Relaxed surfaces of LaBa2RuNb4O15 (P4/mbm)

Miller indices refer to the conventional cell with roughly a = 12.6 Å, c = 3.9 Å. A slab's termination, or an adsorbate's site, needn't be the most stable one. Unless it was free, the lattice is the bulk crystal's, which may come from another functional.

A (110) slab (8 Ba, 4 La, 16 Nb, 60 O and 4 Ru atoms, net moment 0.3 μB), relaxed in r2SCAN:
92
Lattice="3.9501 0 0 0 17.805 0 0 0 33.605" pbc="T T F"
O 1.975 1.37 7.786
La 0 0.115 8.174
O 1.975 4.403 8.35
O 0 6.359 8.742
O 1.975 11.063 8.663
O 1.975 16.61 8.703
Nb 1.975 2.784 9.137
Nb 1.975 6.359 9.126
O 0 2.235 9.238
O 1.975 8.153 9.607
Ba 0 12.74 9.763
Nb 1.975 10.087 10.181
O 0 9.925 10.411
O 0 16.905 10.413
Nb 1.975 16.377 10.632
O 1.975 5.764 10.824
O 1.975 14.569 10.789
O 1.975 2.748 11.015
O 1.975 11.734 11.163
Ba 0 7.325 12.194
O 0 4.417 12.274
Ru 1.975 4.386 12.313
O 1.975 17.361 12.263
O 0 13.309 12.385
Ru 1.975 13.262 12.41
O 1.975 9.179 12.456
Ba 0 1.615 12.623
O 1.975 5.859 13.695
O 1.975 14.827 13.651
O 1.975 3.129 13.837
O 1.975 11.943 13.919
Nb 1.975 10.069 14.094
Nb 1.975 16.571 14.265
O 0 16.814 14.302
O 0 9.893 14.38
O 1.975 0.71 14.953
O 1.975 8.205 15.13
Ba 0 13.396 15.172
Nb 1.975 6.283 15.492
Nb 1.975 2.62 15.632
O 0 2.457 15.793
O 0 6.414 15.764
O 1.975 16.055 16.107
O 1.975 10.527 16.194
O 1.975 4.466 16.411
La 0 8.944 16.746
La 0 0.041 16.859
O 1.975 13.368 17.194
O 1.975 1.624 17.411
O 1.975 7.152 17.498
O 0 11.359 17.812
O 0 15.317 17.841
Nb 1.975 11.522 17.973
Nb 1.975 15.186 18.113
Ba 0 4.493 18.433
O 1.975 17.108 18.475
O 1.975 9.613 18.652
O 0 0.99 19.225
Nb 1.975 7.669 19.34
O 0 7.912 19.303
Nb 1.975 1.167 19.511
O 1.975 3.041 19.686
O 1.975 12.032 19.768
O 1.975 14.762 19.91
O 1.975 5.925 19.954
Ba 0 10.517 20.982
O 1.975 0.277 21.149
O 0 4.407 21.22
Ru 1.975 4.36 21.195
O 1.975 8.459 21.342
O 0 13.32 21.331
Ru 1.975 13.288 21.292
Ba 0 16.227 21.411
O 1.975 2.831 22.442
O 1.975 11.651 22.59
O 1.975 5.666 22.816
O 1.975 14.667 22.781
Nb 1.975 7.474 22.973
O 0 1.023 23.194
O 0 8.003 23.192
Nb 1.975 1.185 23.424
Ba 0 3.838 23.842
O 1.975 17.055 23.998
O 0 11.138 24.367
Nb 1.975 11.687 24.468
Nb 1.975 15.261 24.479
O 1.975 2.16 24.943
O 1.975 7.707 24.902
O 0 15.262 24.863
O 1.975 13.306 25.255
La 0 9.017 25.431
O 1.975 10.272 25.819

A (110) slab (8 Ba, 4 La, 16 Nb, 60 O and 4 Ru atoms, net moment 3.8 μB), relaxed in r2SCAN with the first 41 atoms held:
92
Lattice="3.9501 0 0 0 17.805 0 0 0 32.231" pbc="T T F"
La 0 0 12.351
La 0 8.903 12.351
O 1.975 4.451 12.701
O 1.975 10.604 13.057
O 1.975 16.103 13.057
O 0 2.478 13.315
O 0 6.424 13.315
Nb 1.975 2.617 13.561
Nb 1.975 6.285 13.561
Ba 0 13.354 14.01
O 1.975 0.705 14.053
O 1.975 8.197 14.053
O 0 9.866 14.83
O 0 16.841 14.83
Nb 1.975 10.112 14.968
Nb 1.975 16.595 14.968
O 1.975 3.077 15.347
O 1.975 5.825 15.347
O 1.975 11.898 15.428
O 1.975 14.809 15.428
Ba 0 1.658 16.803
O 0 4.451 16.803
Ru 1.975 4.451 16.803
Ba 0 7.244 16.803
O 1.975 9.252 16.803
O 0 13.354 16.803
Ru 1.975 13.354 16.803
O 1.975 17.455 16.803
O 1.975 11.898 18.177
O 1.975 14.809 18.177
O 1.975 3.077 18.258
O 1.975 5.825 18.258
Nb 1.975 10.112 18.637
Nb 1.975 16.595 18.637
O 0 9.866 18.775
O 0 16.841 18.775
O 1.975 0.705 19.552
O 1.975 8.197 19.552
Ba 0 13.354 19.595
Nb 1.975 2.617 20.044
Nb 1.975 6.285 20.044
O 0 13.354 7.415
Ru 1.975 13.354 7.577
O 0 4.451 7.657
Ru 1.975 4.451 7.856
O 1.975 0.214 8.104
O 1.975 8.689 8.104
Ba 0 10.415 8.316
Ba 0 16.292 8.316
O 1.975 3.063 9.211
O 1.975 5.839 9.211
O 1.975 11.959 9.361
O 1.975 14.748 9.361
Nb 1.975 1.207 9.667
Nb 1.975 7.696 9.667
O 0 1.003 9.915
O 0 7.9 9.915
O 1.975 9.607 10.678
O 1.975 17.1 10.678
Ba 0 4.451 10.771
Nb 1.975 11.534 11.154
Nb 1.975 15.173 11.154
O 0 11.391 11.351
O 0 15.317 11.351
O 1.975 1.733 11.65
O 1.975 7.17 11.65
O 1.975 13.354 12.018
O 0 2.403 20.207
O 0 6.5 20.207
O 1.975 10.603 20.461
O 1.975 16.105 20.461
O 1.975 4.451 20.735
La 0 9.109 21.253
La 0 17.598 21.253
O 1.975 13.354 21.722
O 1.975 1.981 22.05
O 1.975 6.922 22.05
O 0 11.324 22.212
O 0 15.383 22.212
Nb 1.975 11.575 22.691
Nb 1.975 15.132 22.691
O 1.975 9.485 22.826
O 1.975 17.222 22.826
Nb 1.975 1.265 23.726
Nb 1.975 7.637 23.726
O 0 1.01 23.841
O 0 7.892 23.841
Ba 0 4.451 23.972
O 1.975 11.911 24.351
O 1.975 14.797 24.351
O 1.975 2.833 24.694
O 1.975 6.07 24.694

A (100) slab (8 Ba, 4 La, 16 Nb, 60 O and 4 Ru atoms, net moment 0.5 μB), relaxed in r2SCAN with the first 34 atoms held:
92
Lattice="7.9002 0 0 0 12.5901 0 0 0 28.3901" pbc="T T F"
O 1.975 4.294 12.435
O 5.925 4.294 12.435
La 0 0 12.493
La 3.95 0 12.493
O 0 6.295 12.493
Ru 1.975 6.295 12.493
O 3.95 6.295 12.493
Ru 5.925 6.295 12.493
O 1.975 8.296 12.55
O 5.925 8.296 12.55
O 1.975 1.702 13.197
O 5.925 1.702 13.197
Nb 1.975 9.884 13.488
Nb 5.925 9.884 13.488
O 0 10.156 13.564
O 3.95 10.156 13.564
O 1.975 11.885 14.195
O 5.925 11.885 14.195
Ba 0 4.32 14.468
Ba 3.95 4.32 14.468
O 1.975 6.353 14.493
O 5.925 6.353 14.493
O 0 1.071 14.927
O 3.95 1.071 14.927
Nb 1.975 0.995 15.199
Nb 5.925 0.995 15.199
O 1.975 9.195 15.393
O 5.925 9.195 15.393
O 1.975 2.9 15.888
O 5.925 2.9 15.888
Nb 1.975 7.29 16.082
Nb 5.925 7.29 16.082
O 0 7.366 16.354
O 3.95 7.366 16.354
O 1.975 6.109 7.329
O 1.975 12.424 8.183
O 5.925 12.435 8.199
O 4.138 5.105 8.534
O 7.713 5.105 8.534
Ba 0.021 1.499 8.743
Ba 3.929 1.499 8.743
Nb 1.975 5.278 8.836
Nb 5.925 5.064 9.132
O 1.975 9.62 9.322
O 5.925 9.607 9.308
O 1.975 3.352 9.499
O 5.925 3.263 9.602
Nb 1.975 11.394 9.712
Nb 5.925 11.386 9.712
O 0 11.602 10.08
O 3.95 11.602 10.08
O 1.975 6.433 10.312
O 5.925 6.307 10.465
Ba 0.015 8.336 10.552
Ba 3.935 8.336 10.552
O 1.975 0.803 10.714
O 5.925 0.782 10.748
O 0 2.479 11.426
O 3.951 2.479 11.426
Nb 1.975 2.678 11.499
Nb 5.925 2.628 11.578
O 1.975 10.961 11.83
O 5.925 10.953 11.825
Ba 3.993 10.738 16.603
Ba 7.858 10.738 16.603
O 1.975 12.587 16.734
O 5.925 12.572 16.717
O 1.975 5.571 16.94
O 5.925 5.86 17.32
O 3.969 3.838 17.696
O 7.881 3.838 17.696
Nb 5.925 3.35 17.943
Nb 1.975 3.524 17.879
O 5.925 8.806 17.957
O 1.975 7.725 18.301
O 1.975 10.491 18.456
O 5.925 1.748 18.675
O 1.975 1.948 18.753
La 4.031 5.985 18.874
La 7.819 5.985 18.874
Ru 1.975 12.561 18.912
O 3.958 12.389 19.022
O 7.892 12.389 19.022
Ru 5.925 12.371 19.182
O 5.925 4.494 19.437
O 1.975 4.803 19.376
Nb 1.975 9.057 19.553
Nb 5.925 8.933 19.773
O 0.167 8.771 20.11
O 3.783 8.771 20.11
O 5.925 7.1 20.185
O 5.925 10.722 20.313

A (001) slab (12 Ba, 6 La, 24 Nb, 90 O and 6 Ru atoms), relaxed in r2SCAN with the first 46 atoms held:
138
Lattice="12.5901 0 0 0 12.5901 0 0 0 25.6753" pbc="T T F"
La 0 0 11.85
O 6.295 0 11.85
O 10.156 1.071 11.85
Ba 4.32 1.975 11.85
O 1.071 2.434 11.85
O 7.366 3.861 11.85
Ba 10.615 4.32 11.85
O 3.861 5.224 11.85
O 0 6.295 11.85
La 6.295 6.295 11.85
O 8.729 7.366 11.85
Ba 1.975 8.27 11.85
O 5.224 8.729 11.85
O 11.519 10.156 11.85
Ba 8.27 10.615 11.85
O 2.434 11.519 11.85
Ru 6.295 0 13.825
O 8.296 0.058 13.825
O 1.702 0.705 13.825
Nb 9.884 0.995 13.825
O 11.885 1.702 13.825
O 6.353 2.001 13.825
Nb 0.995 2.706 13.825
O 9.195 2.9 13.825
O 2.9 3.395 13.825
Nb 7.29 3.589 13.825
O 0.058 4.294 13.825
O 5.59 4.593 13.825
Nb 3.589 5.3 13.825
O 7.997 5.59 13.825
O 2.001 6.237 13.825
Ru 0 6.295 13.825
O 10.589 6.353 13.825
O 4.593 7 13.825
Nb 9.001 7.29 13.825
O 7 7.997 13.825
O 12.533 8.296 13.825
Nb 5.3 9.001 13.825
O 9.69 9.195 13.825
O 3.395 9.69 13.825
Nb 11.595 9.884 13.825
O 6.237 10.589 13.825
O 0.705 10.888 13.825
Nb 2.706 11.595 13.825
O 10.888 11.885 13.825
O 4.294 12.533 13.825
O 10.274 0.907 7.924
Ba 4.462 1.833 7.948
O 0.914 2.314 7.925
O 7.202 3.979 7.924
Ba 10.758 4.463 7.949
O 3.981 5.381 7.925
O 8.609 7.209 7.925
Ba 1.832 8.127 7.949
O 5.388 8.611 7.924
O 11.676 10.276 7.925
Ba 8.128 10.757 7.948
O 2.316 11.683 7.924
O 6.295 0 8.011
O 0 6.295 8.011
La 0 0 8.141
La 6.295 6.295 8.141
Nb 9.907 1.011 9.745
Nb 1.012 2.683 9.746
Nb 7.306 3.612 9.745
Nb 3.612 5.283 9.746
Nb 8.978 7.307 9.746
Nb 5.284 8.978 9.745
Nb 11.578 9.908 9.746
Nb 2.683 11.579 9.745
O 9.187 2.892 9.769
O 2.895 3.4 9.772
O 9.695 9.19 9.772
O 3.403 9.698 9.769
O 4.272 0.026 9.866
Ru 6.295 0 9.913
O 11.854 1.678 9.947
O 6.269 2.023 9.866
O 12.568 4.273 9.865
O 7.973 5.559 9.947
Ru 0 6.295 9.913
O 2.022 6.317 9.865
O 10.568 6.273 9.865
O 4.617 7.031 9.947
O 0.022 8.317 9.865
O 6.321 10.567 9.866
O 0.736 10.912 9.947
O 8.318 12.564 9.866
O 1.67 0.732 9.951
O 5.563 4.625 9.951
O 7.027 7.965 9.951
O 10.92 11.858 9.951
La 0 0 15.792
O 6.295 0 15.825
O 0 6.295 15.826
La 6.295 6.295 15.792
O 10.179 1.073 15.865
O 1.077 2.41 15.865
O 7.368 3.884 15.865
O 3.885 5.218 15.865
O 8.705 7.372 15.865
O 5.222 8.706 15.865
O 11.513 10.18 15.865
O 2.411 11.517 15.865
Ba 4.365 1.93 16.009
Ba 10.661 4.366 16.011
Ba 1.929 8.224 16.011
Ba 8.225 10.66 16.009
Nb 9.917 0.979 17.717
Nb 0.979 2.672 17.717
Nb 7.274 3.622 17.717
Nb 3.623 5.316 17.717
Nb 8.967 7.274 17.717
Nb 5.316 8.968 17.717
Nb 11.611 9.918 17.717
Nb 2.673 11.611 17.717
Ru 6.295 0 17.772
O 8.294 0.13 17.81
O 6.425 1.999 17.81
O 0.13 4.295 17.811
O 2 6.165 17.811
Ru 0 6.295 17.773
O 10.59 6.425 17.811
O 12.46 8.295 17.811
O 6.165 10.591 17.81
O 4.296 12.46 17.81
O 1.768 0.746 17.917
O 11.844 1.767 17.912
O 5.549 4.527 17.917
O 8.062 5.549 17.912
O 4.528 7.041 17.912
O 7.041 8.063 17.917
O 0.746 10.823 17.912
O 10.822 11.844 17.917
O 9.082 2.787 18.069
O 2.788 3.507 18.068
O 9.802 9.083 18.068
O 3.508 9.803 18.069

A (101) slab (12 Ba, 6 La, 24 Nb, 90 O and 6 Ru atoms), relaxed in r2SCAN with the first 56 atoms held:
138
Lattice="12.5901 0 0 0 13.1952 0 0 0 27.9722" pbc="T T F"
Ba 10.615 6.487 11.751
O 6.237 13.06 11.758
O 7.366 6.049 11.888
O 3.395 12.202 12.028
Nb 11.595 12.387 11.969
Nb 5.3 11.545 12.234
O 9.69 11.73 12.176
O 1.071 4.687 12.315
O 12.533 10.872 12.445
Ba 4.32 4.249 12.453
O 7 10.587 12.534
O 10.156 3.387 12.723
Nb 9.001 9.912 12.746
O 4.593 9.635 12.833
La 0 2.365 13.044
O 6.295 2.365 13.044
Ru 0 8.963 13.044
O 10.589 9.018 13.027
O 2.001 8.908 13.061
Nb 3.589 8.013 13.342
O 7.997 8.29 13.255
O 2.434 1.343 13.365
Ba 8.27 0.481 13.635
O 0.058 7.054 13.643
O 5.59 7.338 13.553
O 11.519 0.043 13.773
O 2.9 6.196 13.912
Nb 7.29 6.381 13.854
Nb 0.995 5.538 14.118
O 9.195 5.723 14.06
O 5.224 11.876 14.2
O 6.353 4.865 14.329
Ba 1.975 11.438 14.337
O 11.885 4.58 14.419
Nb 9.884 3.906 14.63
O 8.729 10.576 14.608
O 1.702 3.629 14.717
O 4.294 2.901 14.946
Ru 6.295 2.956 14.928
O 8.296 3.011 14.911
O 0 9.554 14.928
La 6.295 9.554 14.928
O 10.888 2.284 15.139
Nb 2.706 2.007 15.226
O 3.861 8.532 15.249
O 0.705 1.332 15.438
O 6.237 1.047 15.527
Ba 10.615 7.67 15.52
Nb 11.595 0.374 15.738
O 7.366 7.232 15.657
O 3.395 0.189 15.797
O 9.69 12.912 15.945
Nb 5.3 12.727 16.003
O 1.071 5.87 16.084
Ba 4.32 5.432 16.222
O 12.533 12.054 16.214
O 12.107 12.384 7.446
O 9.768 10.148 8.028
Nb 11.534 11.005 8.406
O 1.166 3.22 8.681
O 0.334 9.83 8.703
Ba 4.082 2.599 8.784
O 10.134 1.788 9.097
Nb 9.197 8.581 9.112
O 7.964 7.181 9.247
O 4.88 8.216 9.232
O 5.592 5.701 9.265
O 10.79 7.808 9.268
La 0.008 1.249 9.353
O 6.278 1.287 9.367
O 2.23 7.693 9.367
O 2.486 0.435 9.538
Ru 0.248 7.852 9.463
Nb 3.822 6.791 9.683
Ba 8.257 12.932 9.657
O 0.306 5.93 9.816
O 8.958 4.416 10.034
O 3.011 4.863 10.013
O 11.253 11.959 9.978
Nb 1.059 4.302 10.226
Nb 7.215 5.239 10.175
Ba 2.547 10.275 10.252
O 11.775 3.491 10.561
O 5.211 10.658 10.552
Nb 9.924 2.727 10.672
O 6.363 3.706 10.676
O 8.72 9.406 10.715
O 1.551 2.408 11.116
O 4.27 1.792 11.21
Ru 6.304 1.798 11.218
O 8.344 1.76 11.217
O 12.305 8.378 11.222
La 6.212 8.597 11.192
Nb 2.682 0.772 11.377
O 11.047 1.12 11.415
O 4.06 7.12 11.519
O 0.745 13.165 11.494
O 10.355 4.799 16.453
O 7.04 11.949 16.478
O 4.752 10.799 16.557
Nb 8.977 11.146 16.595
O 6.009 3.541 16.75
La 12.508 3.322 16.781
Ru 0.009 10.121 16.754
O 10.565 10.127 16.762
O 2.049 10.159 16.756
O 7.846 9.511 16.856
O 2.425 2.513 17.257
O 0.067 8.212 17.296
Nb 3.629 9.192 17.3
O 11.506 1.261 17.421
O 5.48 8.427 17.411
Ba 8.842 1.645 17.719
Nb 7.354 7.616 17.747
Nb 0.92 6.68 17.798
O 2.662 7.504 17.939
O 9.306 7.056 17.959
O 4.958 13.154 17.994
O 6.602 5.989 18.156
Nb 10.118 5.129 18.29
Ba 1.962 12.184 18.314
O 8.782 11.483 18.435
Ru 6.544 4.066 18.509
O 8.525 4.226 18.605
O 12.573 10.632 18.605
La 6.303 10.67 18.619
O 11.175 3.703 18.74
O 4.495 4.11 18.704
O 1.669 4.738 18.725
O 11.887 6.218 18.708
Nb 2.902 3.338 18.861
O 3.84 10.132 18.875
Ba 10.378 9.32 19.188
O 6.629 2.088 19.269
O 7.46 8.699 19.291
Nb 5.24 0.913 19.566
O 3.474 1.77 19.945
O 5.812 12.73 20.527
